Relaxed structures: AlAs0.75Sb0.25/AlAs on AlAs0.875Sb0.125(110)

Each layer is strained to the substrate's lattice, and an alloy is one quasirandom cell.

Bulk AlAs0.75Sb0.25, strained in its (110) plane (16 Al, 12 As and 4 Sb atoms), relaxed in r2SCAN+rVV10:
32
Lattice="8.1006 0 0 0 11.456 0 0 0 8.2483" pbc="T T T"
Al 0.016 0.009 1.055
As 2.009 4.257 1.081
As 6.091 4.265 1.097
Al 4.044 5.654 1.134
As 2.005 10.044 1.087
As 6.096 10.044 1.086
Al 4.037 11.383 1.143
Al 0.005 5.675 1.151
Al 6.079 2.737 3.006
As 0.018 1.395 3.078
As 4.029 1.403 3.075
Al 2.016 2.819 3.085
As 0.015 7.189 3.069
As 4.034 7.185 3.069
Al 2.01 8.6 3.075
Al 6.09 8.578 3.091
Al 3.943 5.74 5.048
Al 0.1 5.762 5.033
Al 4.052 11.407 5.038
Al 0 0.031 5.132
As 2.006 4.248 5.103
Sb 6.086 4.26 5.118
As 2.006 10.048 5.096
As 6.095 10.046 5.096
As 0.026 1.389 7.235
Sb 4.037 1.395 7.23
Al 1.932 2.944 7.221
Sb 0.014 7.171 7.235
Sb 4.035 7.172 7.235
Al 2.025 8.801 7.227
Al 6.075 8.776 7.214
Al 6.181 2.867 7.33

A superlattice of the two layers (64 Al, 56 As and 8 Sb atoms), relaxed in r2SCAN:
128
Lattice="8.1006 0 0 0 11.456 0 0 0 32.4226" pbc="T T T"
As 6.073 4.299 1.024
Al 0.002 5.714 1.035
As 2.027 10.014 1.027
Al 0.007 11.419 1.045
Al 4.043 11.423 1.011
As 2.027 4.296 1.066
Al 4.047 5.724 1.053
As 6.073 10.012 1.064
Al 6.078 2.754 2.937
As 0.019 1.398 3.038
As 4.028 1.403 2.988
As 0.017 7.201 2.993
As 4.032 7.199 3.033
Al 2.02 2.838 3.052
Al 2.017 8.624 3.052
Al 6.083 8.591 3.085
Al 3.943 5.74 4.997
Al 0.099 5.773 4.963
Al 4.052 11.425 4.974
Al 8.099 0.053 5.102
As 2.002 4.255 5.071
Sb 6.088 4.262 5.063
As 2.005 10.07 5.065
As 6.096 10.066 5.072
As 0.024 1.406 7.202
Sb 4.037 1.409 7.174
Al 1.931 2.956 7.186
Sb 0.014 7.18 7.175
Sb 4.035 7.179 7.183
Al 2.025 8.811 7.188
Al 6.074 8.786 7.177
Al 6.182 2.882 7.288
Al 0.014 0.02 9.262
As 2.009 4.272 9.287
As 6.09 4.28 9.304
Al 0.006 5.69 9.347
Al 4.043 5.669 9.335
As 2.006 10.056 9.294
As 6.094 10.056 9.291
Al 4.037 11.398 9.34
Al 6.079 2.755 11.219
As 0.017 1.41 11.28
As 4.03 1.416 11.276
Al 2.016 2.833 11.286
As 0.015 7.199 11.27
As 4.035 7.196 11.272
Al 2.011 8.611 11.281
Al 6.089 8.59 11.291
Al 0.099 5.776 13.239
Al 4.051 11.419 13.24
Al 0 0.041 13.326
As 2.006 4.263 13.299
Sb 6.086 4.271 13.341
Al 3.943 5.753 13.251
As 2.007 10.06 13.299
As 6.095 10.059 13.289
As 0.028 1.397 15.425
Sb 4.034 1.399 15.441
Al 1.932 2.952 15.409
Sb 0.019 7.19 15.445
Sb 4.031 7.189 15.437
Al 2.026 8.828 15.439
Al 6.074 8.789 15.403
Al 6.182 2.866 15.553
Al 0.009 0.039 17.501
As 2.006 4.262 17.507
As 6.098 10.061 17.513
As 6.094 4.269 17.566
Al 0.004 5.683 17.607
Al 4.046 5.651 17.573
As 2.005 10.063 17.556
Al 4.046 11.409 17.625
As 8.099 1.434 19.522
Al 2.022 2.837 19.515
As 4.053 7.153 19.52
Al 2.019 8.563 19.508
Al 6.083 8.573 19.488
As 4.053 1.439 19.568
Al 6.079 2.841 19.554
As 8.099 7.155 19.557
As 2.028 4.295 21.504
As 6.074 4.299 21.531
Al 0 5.709 21.539
Al 4.051 5.719 21.522
As 2.028 10.01 21.505
As 6.074 10.01 21.496
Al 0.001 11.426 21.503
Al 4.05 11.432 21.534
As 0.001 1.422 23.496
As 4.05 1.425 23.518
Al 2.026 2.845 23.499
Al 6.076 2.843 23.511
As 0.001 7.158 23.521
As 4.05 7.158 23.513
Al 2.025 8.575 23.506
Al 6.076 8.575 23.501
As 2.025 4.288 25.497
As 6.076 4.289 25.499
Al 0 5.708 25.505
Al 4.05 5.708 25.501
As 2.025 10.019 25.497
As 6.076 10.019 25.497
Al 0.001 11.438 25.496
Al 4.05 11.436 25.504
As 0 1.423 27.492
As 4.05 1.425 27.491
Al 2.025 2.844 27.492
Al 6.076 2.841 27.485
As 0.001 7.156 27.492
As 4.05 7.156 27.492
Al 2.025 8.576 27.49
Al 6.076 8.576 27.493
As 2.024 4.288 29.488
As 6.076 4.291 29.467
Al 0 5.707 29.477
Al 4.05 5.707 29.48
As 2.025 10.018 29.485
As 6.076 10.018 29.491
Al 0 11.439 29.491
Al 4.05 11.438 29.481
As 4.053 1.433 31.464
As 8.098 1.431 31.487
Al 2.025 2.848 31.487
Al 6.075 2.855 31.458
As 4.052 7.15 31.473
As 8.098 7.15 31.465
Al 2.024 8.561 31.469
Al 6.075 8.571 31.486
